Relaxed structures from a DFT study of Al on Sn's site next to a vacancy of O in SnO2 (P42/mnm)

They can include metastable forms and reference structures, such as a clean host or a free molecule. Learned potentials proposed many of the starting structures, and made any amorphous part.

A periodic cell (AlO79Sn39, charge +2, net moment 1 μB), relaxed in HSE06:
119
Lattice="9.5091 -4.7546 -6.3757 -4.7546 -9.5091 6.3757 -9.5091 4.7546 -6.3757" pbc="T T T"
O 0.922 -0.927 -11.162
O 1.439 -3.34 -9.551
O -1.467 -1.426 -9.574
O -3.297 1.461 -9.569
O -0.96 -3.796 -7.973
O 3.796 -3.847 -7.959
Sn 2.325 -2.414 -7.952
Sn -2.407 -2.335 -7.986
O -3.881 -0.923 -7.983
O 0.909 -0.936 -7.973
O -5.698 0.912 -7.974
O -3.783 -5.666 -7.929
O 0.854 -5.611 -7.785
Al -0.247 -4.504 -6.501
Sn -4.734 -9.493 -6.377
O -3.241 -8.026 -6.378
O -1.278 -6.112 -6.389
Sn -4.77 -4.723 -6.377
Sn 4.743 -4.724 -6.371
O 1.34 -3.445 -6.389
O -3.291 -3.287 -6.374
O 6.214 -3.293 -6.377
O -1.458 -1.458 -6.374
O -6.248 -1.445 -6.378
Sn -4.769 0 -6.372
O -8.059 1.445 -6.376
O -3.295 1.446 -6.375
O 3.239 -6.197 -6.335
O -0.83 -3.927 -4.863
O -5.642 -8.561 -4.789
O -0.909 -8.586 -4.791
Sn 2.563 -7.327 -4.781
Sn -7.113 -7.128 -4.784
Sn -2.32 -7.084 -4.817
Sn 7.115 -7.097 -4.789
O 5.624 -5.679 -4.782
O -3.793 -5.65 -4.806
O -5.677 -3.814 -4.764
O 3.798 -3.829 -4.792
Sn -7.156 -2.375 -4.769
Sn -2.378 -2.367 -4.788
Sn 2.317 -2.418 -4.813
O -3.858 -0.933 -4.769
O 0.907 -0.945 -4.789
O -5.695 0.916 -4.781
Sn -7.141 2.373 -4.781
O -8.607 -0.913 -4.74
O -1.476 -10.994 -3.177
Sn 4.827 -9.571 -3.159
Sn -4.734 -9.49 -3.197
Sn -0.018 -9.539 -3.199
O 6.213 -8.051 -3.196
O -3.248 -8.036 -3.217
O 1.419 -8 -3.247
O -6.193 -6.208 -3.187
O -1.362 -6.208 -3.22
O 3.214 -6.17 -3.249
Sn -9.518 -4.792 -3.181
Sn -4.728 -4.771 -3.204
Sn 4.736 -4.723 -3.196
O 1.431 -3.367 -3.212
O -3.242 -3.329 -3.193
O -10.906 -1.464 -3.169
O -1.423 -1.493 -3.193
Sn -4.777 0.021 -3.189
Sn -9.588 0.074 -3.211
O -3.298 1.454 -3.185
Sn -0.157 -4.599 -3.086
O -8.077 -3.28 -3.144
O -6.262 -1.435 -3.145
Sn 2.392 -11.887 -1.596
O 0.935 -10.428 -1.608
O -5.659 -8.584 -1.602
O -0.899 -8.609 -1.6
O 3.832 -8.573 -1.627
Sn -2.34 -7.17 -1.603
Sn -7.12 -7.14 -1.594
Sn 2.345 -7.116 -1.603
O -8.57 -5.675 -1.584
O -3.764 -5.697 -1.632
O 0.882 -5.641 -1.63
O -5.622 -3.868 -1.573
O -10.402 -3.836 -1.584
Sn -7.068 -2.453 -1.573
Sn -11.822 -2.353 -1.569
Sn 2.374 -2.385 -1.594
Sn -2.416 -2.321 -1.577
O -3.885 -0.92 -1.593
O 0.922 -0.937 -1.592
O -0.976 -3.78 -1.499
O -1.493 -11.004 -0.005
O 3.305 -10.949 -0.004
Sn -4.753 -9.505 -0.004
Sn 0.004 -9.546 -0.003
O -3.278 -8.071 -0.006
O 1.436 -8.043 -0.005
O -10.963 -6.226 0.001
O -6.174 -6.23 -0.002
O -1.433 -6.233 -0.004
Sn -9.515 -4.778 0.006
Sn -4.65 -4.846 -0.016
Sn 0.011 -4.773 0.028
O -8.06 -3.265 0.039
O -3.318 -3.283 0.003
O -1.488 -1.4 0.004
O 0.931 -10.436 1.597
O -5.659 -8.594 1.6
O -0.903 -8.62 1.595
Sn -2.338 -7.177 1.598
Sn -7.116 -7.145 1.594
O -8.561 -5.669 1.594
O -3.758 -5.715 1.609
O -5.574 -3.947 1.588
O -0.948 -3.807 1.569
O -1.486 -11 3.171
Sn -4.73 -9.501 3.191
O -3.255 -8.053 3.212
O -6.18 -6.224 3.189
O -5.656 -8.585 4.78

A periodic cell (AlO79Sn39, charge +1), relaxed in HSE06:
119
Lattice="9.5091 -4.7546 -6.3757 -4.7546 -9.5091 6.3757 -9.5091 4.7546 -6.3757" pbc="T T T"
O 0.896 -0.846 -11.323
O 1.445 -3.239 -9.571
O -1.457 -1.464 -9.584
O -3.274 1.434 -9.58
O -0.957 -3.873 -7.966
O 3.812 -3.82 -7.972
Sn -2.39 -2.363 -7.976
Sn 2.384 -2.336 -7.974
O -3.846 -0.915 -7.968
O 0.919 -0.898 -8.006
O -5.69 0.952 -7.977
O -3.82 -5.749 -7.946
O -1.547 -6.311 -6.376
O 3.274 -6.201 -6.376
Sn -4.754 -4.75 -6.376
Sn 0.021 -4.716 -6.376
Sn 4.739 -4.747 -6.376
O -3.294 -3.312 -6.376
O 1.445 -3.261 -6.376
O 6.194 -3.301 -6.376
O -6.196 -1.467 -6.376
O -1.452 -1.472 -6.376
Sn -4.78 0.027 -6.376
Sn -0.013 -0.013 -6.376
O -8.039 1.457 -6.376
O -3.292 1.451 -6.376
O -5.603 -8.62 -4.945
O -0.963 -8.58 -4.801
O 3.82 -8.606 -4.779
Sn -7.085 -7.181 -4.803
Sn 7.097 -7.15 -4.783
Sn 2.378 -7.134 -4.781
O -3.82 -5.749 -4.806
O 0.877 -5.69 -4.787
O 5.645 -5.686 -4.779
O -0.957 -3.873 -4.786
O -5.659 -3.847 -4.772
O 3.812 -3.82 -4.78
Sn -7.124 -2.375 -4.782
Sn -2.39 -2.363 -4.776
Sn 2.384 -2.336 -4.778
O -8.562 -0.9 -4.787
O -3.846 -0.915 -4.784
O -5.69 0.952 -4.776
Sn -7.161 2.438 -4.806
O 0.919 -0.898 -4.746
Sn -2.248 -7.021 -4.634
Sn -4.749 -9.506 -3.283
O -10.911 -1.41 -3.29
O -1.473 -10.927 -3.207
Sn 0.016 -9.523 -3.176
Sn 4.749 -9.533 -3.193
O 6.209 -8.083 -3.177
O -3.265 -8.038 -3.208
O 1.444 -8.046 -3.189
O -6.183 -6.249 -3.203
O 3.285 -6.204 -3.192
Sn -9.493 -4.768 -3.2
Sn -4.76 -4.778 -3.183
Sn 0.042 -4.701 -3.167
Sn 4.74 -4.738 -3.186
O -8.065 -3.291 -3.187
O -3.3 -3.329 -3.199
O 1.445 -3.239 -3.181
O -1.457 -1.464 -3.168
O -6.224 -1.449 -3.184
Sn -4.769 0.016 -3.191
Sn -9.467 0.054 -3.21
O -3.274 1.434 -3.172
O -1.401 -6.165 -3.086
Sn -11.757 -2.266 -1.742
Sn 2.424 -11.935 -1.573
O 0.944 -10.456 -1.599
O -5.659 -8.6 -1.631
O -0.907 -8.595 -1.588
O 3.851 -8.601 -1.604
Sn -7.122 -7.154 -1.603
Sn -2.376 -7.156 -1.557
Sn 2.385 -7.13 -1.594
O -8.572 -5.666 -1.603
O -3.832 -5.699 -1.595
O 0.947 -5.655 -1.589
O -5.689 -3.851 -1.597
O -10.473 -3.826 -1.576
O -0.915 -3.815 -1.584
Sn -7.131 -2.379 -1.596
Sn -2.412 -2.396 -1.593
Sn 2.348 -2.316 -1.571
O -8.632 -0.935 -1.589
O -3.864 -0.931 -1.597
O 0.896 -0.845 -1.429
O -1.454 -10.944 0
O 3.298 -10.94 0
Sn 0.043 -9.532 0
O -3.308 -8.074 0
O 1.475 -8.058 0
O -10.923 -6.201 0
O -6.21 -6.231 0
O -1.447 -6.214 0
Sn -9.482 -4.762 0
Sn -4.768 -4.775 0
Sn 0.009 -4.746 0
O -8.067 -3.29 0
O -3.326 -3.327 0
O -1.513 -1.486 0
Al -0.246 -0.247 -0.001
O 0.944 -10.456 1.599
O -5.659 -8.6 1.63
O -0.907 -8.595 1.587
Sn -7.122 -7.155 1.603
Sn -2.376 -7.156 1.556
O -8.572 -5.665 1.603
O -3.832 -5.699 1.595
O -0.915 -3.815 1.583
O -1.473 -10.927 3.206
O -3.265 -8.038 3.207
O -6.183 -6.249 3.202
Sn -4.749 -9.506 3.282
O -5.603 -8.62 4.944

A periodic cell (AlO79Sn39, charge +2, net moment 1 μB), relaxed in DD-r2SCAN (24.3% exact exchange):
119
Lattice="9.4416 -4.7208 -6.343 -4.7208 -9.4416 6.343 -9.4416 4.7208 -6.343" pbc="T T T"
O 0.908 -0.917 -11.104
O 1.419 -3.313 -9.501
O -1.462 -1.41 -9.524
O -3.285 1.454 -9.519
O -3.762 -5.621 -7.888
O -0.961 -3.765 -7.932
O 3.756 -3.814 -7.918
Sn 2.3 -2.392 -7.91
Sn -2.398 -2.314 -7.944
O -3.861 -0.914 -7.943
O 0.894 -0.927 -7.93
O -5.669 0.913 -7.932
O 0.851 -5.576 -7.764
Al -0.258 -4.463 -6.46
O -1.274 -6.063 -6.35
O 1.321 -3.42 -6.352
Sn -4.708 -9.419 -6.343
O -3.23 -7.967 -6.345
O 3.208 -6.145 -6.304
Sn -4.745 -4.683 -6.344
Sn 4.699 -4.686 -6.338
O -3.279 -3.259 -6.342
O 6.158 -3.266 -6.344
O -6.211 -1.428 -6.345
O -1.456 -1.44 -6.341
Sn -4.744 0.005 -6.339
O -8.012 1.438 -6.342
O -3.283 1.439 -6.342
O -5.614 -8.494 -4.763
O -0.915 -8.519 -4.766
Sn 2.531 -7.264 -4.757
Sn -7.072 -7.073 -4.759
Sn -2.312 -7.028 -4.792
Sn 7.055 -7.04 -4.764
O -3.773 -5.606 -4.781
O 5.575 -5.636 -4.757
O -0.842 -3.885 -4.833
O 3.762 -3.793 -4.767
Sn 2.291 -2.395 -4.788
Sn -2.369 -2.346 -4.762
O 0.893 -0.934 -4.763
O -5.665 0.916 -4.756
Sn -7.099 2.361 -4.755
O -5.647 -3.78 -4.739
Sn -7.114 -2.353 -4.745
O -8.554 -0.902 -4.716
O -3.837 -0.923 -4.744
O -1.472 -10.909 -3.159
Sn -0.026 -9.466 -3.182
Sn -4.709 -9.417 -3.179
O -3.237 -7.976 -3.2
O 6.161 -7.992 -3.18
O 1.396 -7.938 -3.231
O -6.156 -6.157 -3.17
O -1.36 -6.157 -3.202
O 3.182 -6.118 -3.233
Sn -9.458 -4.753 -3.165
Sn -4.702 -4.732 -3.187
Sn 4.692 -4.684 -3.179
O -3.23 -3.301 -3.175
O 1.411 -3.34 -3.195
O -1.421 -1.473 -3.175
O -10.835 -1.447 -3.151
Sn -4.752 0.025 -3.172
Sn -9.532 0.082 -3.199
O -3.287 1.447 -3.168
Sn 4.783 -9.497 -3.143
Sn -0.164 -4.562 -3.07
O -8.029 -3.255 -3.129
O -6.223 -1.419 -3.13
Sn 2.366 -11.798 -1.587
O 0.923 -10.349 -1.599
O -5.63 -8.516 -1.593
O -0.903 -8.541 -1.591
O 3.793 -8.503 -1.62
Sn -7.078 -7.083 -1.585
Sn -2.332 -7.114 -1.594
Sn 2.319 -7.061 -1.595
O -3.744 -5.653 -1.623
O -8.515 -5.63 -1.575
O 0.87 -5.598 -1.622
O -10.338 -3.8 -1.576
O -5.592 -3.836 -1.564
Sn -7.024 -2.433 -1.568
Sn 2.348 -2.363 -1.585
Sn -11.747 -2.33 -1.559
Sn -2.407 -2.299 -1.568
O -3.866 -0.91 -1.584
O 0.907 -0.928 -1.583
O -0.978 -3.746 -1.49
O -1.488 -10.918 -0.004
O 3.275 -10.864 -0.004
Sn -0.005 -9.474 -0.003
Sn -4.729 -9.432 -0.003
O -3.266 -8.01 -0.005
O 1.416 -7.984 -0.004
O -10.892 -6.174 0.002
O -6.137 -6.179 -0.001
O -1.429 -6.182 -0.003
Sn -4.626 -4.807 -0.014
Sn -9.456 -4.738 0.006
Sn 0.002 -4.734 0.026
O -3.305 -3.256 0.003
O -8.015 -3.236 0.037
O -1.485 -1.381 0.004
O 0.918 -10.359 1.589
O -0.906 -8.551 1.587
O -5.631 -8.526 1.593
Sn -7.075 -7.088 1.587
Sn -2.33 -7.121 1.591
O -3.738 -5.67 1.602
O -8.506 -5.624 1.586
O -5.547 -3.91 1.58
O -0.953 -3.772 1.558
O -1.482 -10.914 3.155
Sn -4.706 -9.427 3.175
O -3.243 -7.992 3.198
O -6.143 -6.173 3.173
O -5.627 -8.517 4.757

A periodic cell (AlO79Sn39, charge +1), relaxed in DD-r2SCAN (24.3% exact exchange):
119
Lattice="9.4416 -4.7208 -6.343 -4.7208 -9.4416 6.343 -9.4416 4.7208 -6.343" pbc="T T T"
O 0.896 -0.84 -11.264
O 1.434 -3.219 -9.521
O -1.442 -1.451 -9.535
O -3.251 1.421 -9.531
O 0.915 -0.893 -7.964
O -3.791 -5.709 -7.903
O -0.952 -3.845 -7.926
O 3.784 -3.791 -7.931
Sn -2.37 -2.346 -7.935
Sn 2.367 -2.322 -7.932
O -3.816 -0.91 -7.927
O -5.65 0.946 -7.936
O -1.53 -6.261 -6.343
O 3.253 -6.154 -6.343
Sn -4.722 -4.714 -6.343
Sn 0.016 -4.689 -6.343
Sn 4.706 -4.714 -6.343
O -3.271 -3.29 -6.343
O 6.149 -3.281 -6.343
O 1.431 -3.242 -6.343
O -6.15 -1.455 -6.343
O -1.438 -1.461 -6.343
Sn -4.745 0.025 -6.343
Sn -0.011 -0.013 -6.343
O -7.984 1.444 -6.343
O -3.27 1.439 -6.343
O -5.562 -8.553 -4.918
O -0.958 -8.519 -4.778
O 3.792 -8.542 -4.754
Sn -7.035 -7.128 -4.778
Sn 2.362 -7.082 -4.755
Sn 7.049 -7.098 -4.759
O -3.791 -5.709 -4.782
O 0.873 -5.652 -4.762
O 5.608 -5.648 -4.754
O -0.952 -3.845 -4.76
O 3.784 -3.791 -4.755
Sn -7.073 -2.359 -4.757
Sn -2.37 -2.346 -4.751
Sn 2.367 -2.322 -4.753
O -8.499 -0.897 -4.762
O -3.816 -0.91 -4.758
O -5.651 0.946 -4.75
Sn -7.107 2.419 -4.78
O -5.62 -3.816 -4.746
O 0.915 -0.893 -4.721
Sn -2.233 -6.973 -4.612
Sn -4.713 -9.438 -3.264
O -10.832 -1.4 -3.272
O -1.46 -10.849 -3.19
Sn 0.017 -9.456 -3.16
Sn 4.717 -9.464 -3.176
O -3.244 -7.983 -3.19
O 1.432 -7.99 -3.173
O 6.165 -8.027 -3.161
O -6.137 -6.202 -3.186
O 3.264 -6.158 -3.175
Sn -9.425 -4.735 -3.183
Sn -4.725 -4.743 -3.166
Sn 4.708 -4.705 -3.169
O -8.01 -3.27 -3.17
O -3.277 -3.307 -3.182
O 1.434 -3.219 -3.164
O -1.442 -1.451 -3.151
O -6.177 -1.437 -3.167
Sn -4.734 0.015 -3.173
Sn -9.401 0.052 -3.193
O -3.251 1.421 -3.155
O -1.39 -6.121 -3.07
Sn 0.041 -4.669 -3.15
Sn -11.675 -2.252 -1.731
Sn 2.407 -11.849 -1.565
O 0.94 -10.384 -1.591
O -5.619 -8.537 -1.622
O -0.902 -8.533 -1.579
O 3.822 -8.537 -1.596
Sn -7.07 -7.104 -1.595
Sn 2.369 -7.079 -1.586
O -3.802 -5.66 -1.587
O -8.508 -5.628 -1.595
O 0.943 -5.618 -1.581
O -10.4 -3.799 -1.565
O -5.65 -3.822 -1.589
O -0.91 -3.787 -1.576
Sn -7.08 -2.361 -1.587
Sn -2.393 -2.378 -1.584
Sn 2.334 -2.302 -1.562
O -8.569 -0.932 -1.581
O -3.833 -0.927 -1.588
Sn -2.359 -7.105 -1.549
O 0.896 -0.84 -1.422
O -1.441 -10.866 0
O 3.274 -10.858 0
Sn 0.042 -9.465 0
O -3.286 -8.018 0
O 1.463 -8.003 0
O -10.84 -6.159 0
O -6.164 -6.185 0
O -1.434 -6.168 0
Sn -9.412 -4.731 0
Sn -4.733 -4.741 0
Sn 0.009 -4.712 0
O -8.011 -3.268 0
O -3.302 -3.304 0
O -1.498 -1.472 0
Al -0.238 -0.24 0
Sn -2.359 -7.105 1.549
O 0.939 -10.384 1.592
O -5.619 -8.537 1.622
O -0.902 -8.533 1.579
Sn -7.07 -7.104 1.595
O -3.802 -5.66 1.587
O -8.508 -5.628 1.596
O -0.91 -3.787 1.576
O -1.46 -10.849 3.19
O -3.244 -7.983 3.191
O -6.137 -6.202 3.186
Sn -4.713 -9.438 3.265
O -5.562 -8.554 4.918

A periodic cell (AlO79Sn39, charge +1), relaxed in r2SCAN:
119
Lattice="9.5192 -4.7596 -6.4013 -4.7596 -9.5192 6.4013 -9.5192 4.7596 -6.4013" pbc="T T T"
O 0.901 -0.844 -11.374
O 1.444 -3.243 -9.609
O -1.455 -1.463 -9.624
O -3.275 1.433 -9.619
O -3.825 -5.755 -7.976
O -0.961 -3.877 -7.999
O 3.815 -3.823 -8.004
Sn -2.39 -2.365 -8.008
Sn 2.386 -2.341 -8.005
O -3.849 -0.916 -8
O 0.921 -0.9 -8.038
O -5.697 0.954 -8.009
O -1.54 -6.311 -6.401
O 3.279 -6.206 -6.401
Sn -4.76 -4.752 -6.401
Sn 4.744 -4.752 -6.401
Sn 0.017 -4.726 -6.401
O -3.297 -3.315 -6.401
O 1.444 -3.267 -6.401
O 6.199 -3.305 -6.401
O -6.201 -1.468 -6.401
O -1.451 -1.473 -6.401
Sn -4.785 0.027 -6.401
Sn -0.011 -0.012 -6.401
O -8.046 1.455 -6.401
O -3.296 1.452 -6.401
O -5.604 -8.626 -4.97
O -0.964 -8.593 -4.822
O 3.824 -8.614 -4.798
Sn -7.091 -7.188 -4.822
Sn 7.107 -7.156 -4.804
Sn 2.381 -7.141 -4.799
O -3.825 -5.755 -4.826
O 0.88 -5.698 -4.805
O 5.654 -5.693 -4.798
O -0.96 -3.877 -4.804
O -5.665 -3.848 -4.79
O 3.815 -3.823 -4.799
Sn -7.131 -2.378 -4.8
Sn -2.39 -2.365 -4.794
Sn 2.385 -2.341 -4.797
O -8.57 -0.904 -4.805
O -3.849 -0.916 -4.802
O 0.921 -0.9 -4.764
O -5.697 0.954 -4.793
Sn -7.167 2.439 -4.824
Sn -2.255 -7.034 -4.658
Sn -4.752 -9.515 -3.296
O -10.923 -1.414 -3.299
O -1.474 -10.938 -3.219
Sn 0.017 -9.534 -3.188
Sn 4.756 -9.542 -3.206
O 1.444 -8.055 -3.202
O 6.216 -8.092 -3.19
O -3.27 -8.05 -3.218
O -6.186 -6.255 -3.215
O 3.29 -6.209 -3.204
Sn -9.502 -4.774 -3.213
Sn -4.763 -4.783 -3.195
Sn 0.04 -4.708 -3.179
Sn 4.747 -4.744 -3.198
O -8.075 -3.296 -3.199
O -3.303 -3.332 -3.21
O 1.444 -3.243 -3.193
O -1.455 -1.464 -3.178
O -6.229 -1.449 -3.197
Sn -4.773 0.016 -3.202
Sn -9.479 0.051 -3.221
O -3.275 1.433 -3.183
O -1.404 -6.174 -3.102
Sn -11.774 -2.275 -1.743
Sn 2.428 -11.947 -1.579
O 0.947 -10.47 -1.606
O -5.664 -8.608 -1.637
O -0.908 -8.604 -1.593
O 3.855 -8.607 -1.612
Sn -7.128 -7.162 -1.61
Sn -2.377 -7.163 -1.563
Sn 2.388 -7.137 -1.601
O -8.578 -5.674 -1.611
O -3.833 -5.705 -1.601
O 0.949 -5.663 -1.595
O -5.695 -3.854 -1.603
O -10.483 -3.833 -1.579
O -0.916 -3.818 -1.59
Sn -7.138 -2.381 -1.602
Sn -2.412 -2.397 -1.597
Sn 2.352 -2.32 -1.576
O -8.639 -0.939 -1.595
O -3.865 -0.933 -1.602
O 0.901 -0.844 -1.428
O -1.455 -10.955 0
O 3.298 -10.945 0
Sn 0.044 -9.544 0
O -3.312 -8.083 0
O 1.477 -8.069 0
O -10.927 -6.213 0
O -6.215 -6.237 0
O -1.446 -6.219 0
Sn -9.488 -4.771 0
Sn -4.772 -4.78 0
Sn 0.01 -4.751 0
O -8.075 -3.294 0
O -3.328 -3.33 0
O -1.509 -1.482 0
Al -0.24 -0.242 0
O 0.947 -10.47 1.607
O -5.664 -8.608 1.637
O -0.908 -8.604 1.593
Sn -7.128 -7.162 1.61
Sn -2.377 -7.163 1.564
O -8.578 -5.673 1.611
O -3.833 -5.705 1.601
O -0.916 -3.818 1.59
O -1.474 -10.938 3.219
O -3.27 -8.049 3.218
O -6.186 -6.255 3.216
Sn -4.752 -9.515 3.297
O -5.604 -8.626 4.97

A periodic cell (AlO79Sn39, charge +2, net moment 1 μB), relaxed in HSEsol:
119
Lattice="9.4363 -4.7181 -6.3447 -4.7181 -9.4363 6.3447 -9.4363 4.7181 -6.3447" pbc="T T T"
O 0.906 -0.916 -11.107
O 1.422 -3.311 -9.504
O -1.464 -1.408 -9.528
O -3.281 1.454 -9.522
O -3.761 -5.618 -7.889
O -0.962 -3.761 -7.936
O 3.759 -3.81 -7.92
Sn 2.301 -2.389 -7.914
Sn -2.396 -2.313 -7.947
O -3.86 -0.913 -7.944
O 0.894 -0.925 -7.934
O -5.664 0.91 -7.934
O 0.838 -5.564 -7.746
Al -0.249 -4.468 -6.47
O -1.274 -6.062 -6.358
O 1.324 -3.417 -6.358
Sn -4.706 -9.415 -6.345
O -3.228 -7.962 -6.347
O 3.202 -6.138 -6.303
Sn -4.743 -4.68 -6.346
Sn 4.698 -4.684 -6.34
O -3.275 -3.258 -6.344
O 6.157 -3.263 -6.345
O -6.208 -1.428 -6.346
O -1.454 -1.441 -6.344
Sn -4.74 0.004 -6.34
O -8.006 1.438 -6.344
O -3.279 1.439 -6.344
O -5.608 -8.489 -4.765
O -0.915 -8.515 -4.768
Sn 2.53 -7.26 -4.757
Sn -7.067 -7.068 -4.76
Sn -2.313 -7.025 -4.793
Sn 7.053 -7.039 -4.765
O -3.771 -5.6 -4.783
O 5.571 -5.635 -4.758
O -0.836 -3.889 -4.839
O 3.762 -3.792 -4.768
Sn 2.293 -2.393 -4.79
Sn -2.364 -2.348 -4.765
O 0.892 -0.934 -4.766
O -5.66 0.914 -4.758
Sn -7.095 2.359 -4.757
O -5.643 -3.778 -4.74
Sn -7.11 -2.352 -4.745
O -8.549 -0.903 -4.716
O -3.835 -0.925 -4.745
O -1.471 -10.903 -3.161
Sn -0.026 -9.46 -3.183
Sn -4.706 -9.412 -3.181
O -3.234 -7.97 -3.201
O 6.156 -7.985 -3.18
O 1.394 -7.931 -3.231
O -6.154 -6.154 -3.17
O -1.359 -6.156 -3.204
O 3.177 -6.113 -3.233
Sn -9.453 -4.75 -3.166
Sn -4.702 -4.726 -3.186
Sn 4.691 -4.682 -3.18
O -3.224 -3.301 -3.176
O 1.413 -3.338 -3.197
O -1.417 -1.478 -3.176
O -10.831 -1.449 -3.153
Sn -4.749 0.025 -3.174
Sn -9.521 0.075 -3.192
O -3.283 1.447 -3.169
Sn 4.781 -9.492 -3.144
Sn -0.166 -4.558 -3.07
O -8.028 -3.248 -3.129
O -6.226 -1.415 -3.13
Sn 2.365 -11.791 -1.588
O 0.921 -10.342 -1.6
O -5.625 -8.512 -1.594
O -0.901 -8.536 -1.592
O 3.791 -8.499 -1.62
Sn -7.074 -7.079 -1.586
Sn -2.331 -7.109 -1.595
Sn 2.318 -7.056 -1.595
O -8.511 -5.626 -1.576
O -3.744 -5.647 -1.624
O 0.867 -5.593 -1.622
O -10.333 -3.802 -1.576
O -5.592 -3.828 -1.564
Sn -7.032 -2.421 -1.564
Sn 2.347 -2.363 -1.586
Sn -11.742 -2.332 -1.562
Sn -2.406 -2.298 -1.569
O -3.865 -0.91 -1.585
O 0.906 -0.927 -1.584
O -0.977 -3.745 -1.489
O -1.488 -10.912 -0.005
O 3.272 -10.858 -0.004
Sn -0.004 -9.468 -0.003
Sn -4.726 -9.427 -0.004
O -3.263 -8.004 -0.006
O 1.416 -7.977 -0.004
O -10.887 -6.173 0.001
O -6.135 -6.176 -0.002
O -1.43 -6.179 -0.004
Sn -4.626 -4.802 -0.016
Sn -9.451 -4.736 0.006
Sn 0.002 -4.731 0.029
O -3.303 -3.253 0.004
O -8.014 -3.231 0.04
O -1.485 -1.382 0.004
O 0.918 -10.351 1.59
O -5.626 -8.523 1.593
O -0.906 -8.548 1.587
Sn -7.07 -7.084 1.587
Sn -2.33 -7.116 1.59
O -3.738 -5.665 1.601
O -8.501 -5.619 1.586
O -5.543 -3.91 1.581
O -0.949 -3.773 1.564
O -1.482 -10.909 3.156
Sn -4.703 -9.424 3.175
O -3.242 -7.987 3.197
O -6.141 -6.17 3.174
O -5.623 -8.514 4.757

A periodic cell (AlO79Sn39, charge +1), relaxed in HSEsol:
119
Lattice="9.4363 -4.7181 -6.3447 -4.7181 -9.4363 6.3447 -9.4363 4.7181 -6.3447" pbc="T T T"
O 0.895 -0.837 -11.268
O 1.434 -3.214 -9.524
O -1.443 -1.452 -9.538
O -3.248 1.421 -9.533
O 0.913 -0.891 -7.967
O -3.791 -5.706 -7.906
O -0.953 -3.845 -7.928
O 3.782 -3.79 -7.933
Sn -2.37 -2.345 -7.937
Sn 2.366 -2.319 -7.934
O -3.815 -0.908 -7.929
O -5.647 0.945 -7.938
O -1.529 -6.257 -6.345
O 3.25 -6.151 -6.345
Sn -4.718 -4.711 -6.345
Sn 0.016 -4.685 -6.345
Sn 4.703 -4.711 -6.344
O -3.268 -3.287 -6.344
O 6.146 -3.277 -6.344
O 1.431 -3.238 -6.344
O -6.146 -1.456 -6.345
O -1.438 -1.462 -6.345
Sn -4.743 0.026 -6.345
Sn -0.012 -0.013 -6.345
O -7.977 1.444 -6.344
O -3.267 1.439 -6.344
O -5.557 -8.549 -4.921
O -0.956 -8.516 -4.778
O 3.79 -8.539 -4.755
Sn -7.03 -7.125 -4.779
Sn 2.361 -7.078 -4.757
Sn 7.044 -7.095 -4.76
O -3.791 -5.706 -4.783
O 0.87 -5.65 -4.763
O 5.603 -5.644 -4.755
O -0.953 -3.845 -4.761
O 3.782 -3.79 -4.756
Sn -7.069 -2.357 -4.758
Sn -2.37 -2.345 -4.752
Sn 2.366 -2.319 -4.755
O -8.494 -0.895 -4.763
O -3.815 -0.908 -4.76
O -5.647 0.945 -4.751
Sn -7.104 2.418 -4.782
O -5.615 -3.815 -4.748
O 0.913 -0.891 -4.722
Sn -2.229 -6.967 -4.613
Sn -4.711 -9.432 -3.266
O -10.825 -1.399 -3.276
O -1.46 -10.843 -3.19
Sn 0.017 -9.45 -3.16
Sn 4.714 -9.46 -3.177
O -3.24 -7.978 -3.191
O 1.432 -7.985 -3.173
O 6.162 -8.022 -3.162
O -6.134 -6.201 -3.187
O 3.261 -6.154 -3.176
Sn -9.419 -4.732 -3.184
Sn -4.722 -4.742 -3.167
Sn 0.042 -4.665 -3.151
Sn 4.705 -4.702 -3.17
O -8.004 -3.267 -3.171
O -3.274 -3.304 -3.183
O 1.434 -3.214 -3.165
O -1.443 -1.452 -3.151
O -6.175 -1.436 -3.168
Sn -4.731 0.016 -3.174
Sn -9.394 0.053 -3.193
O -3.248 1.421 -3.156
O -1.389 -6.117 -3.069
Sn -11.666 -2.249 -1.732
Sn 2.406 -11.843 -1.565
O 0.939 -10.378 -1.592
O -5.615 -8.534 -1.623
O -0.9 -8.53 -1.579
O 3.821 -8.533 -1.597
Sn -7.066 -7.1 -1.595
Sn 2.368 -7.075 -1.586
O -3.801 -5.656 -1.587
O -8.503 -5.624 -1.596
O 0.942 -5.613 -1.581
O -10.393 -3.798 -1.566
O -5.646 -3.821 -1.589
O -0.908 -3.785 -1.576
Sn -7.076 -2.36 -1.588
Sn -2.392 -2.377 -1.584
Sn 2.332 -2.3 -1.563
O -8.566 -0.932 -1.581
O -3.833 -0.925 -1.589
Sn -2.358 -7.102 -1.549
O 0.895 -0.837 -1.421
O -1.441 -10.86 0
O 3.271 -10.852 0
Sn 0.044 -9.46 0
O -3.284 -8.014 0
O 1.464 -7.998 0
O -10.834 -6.157 0
O -6.162 -6.183 0
O -1.434 -6.166 0
Sn -9.406 -4.728 0
Sn -4.731 -4.739 0
Sn 0.009 -4.71 0
O -8.005 -3.265 0
O -3.3 -3.302 0
O -1.499 -1.472 0
Al -0.237 -0.239 0
Sn -2.358 -7.102 1.549
O 0.939 -10.378 1.592
O -5.615 -8.534 1.623
O -0.9 -8.53 1.579
Sn -7.066 -7.1 1.596
O -3.801 -5.656 1.587
O -8.503 -5.624 1.596
O -0.908 -3.785 1.576
O -1.46 -10.843 3.191
O -3.241 -7.978 3.192
O -6.134 -6.201 3.187
Sn -4.711 -9.432 3.266
O -5.557 -8.549 4.921
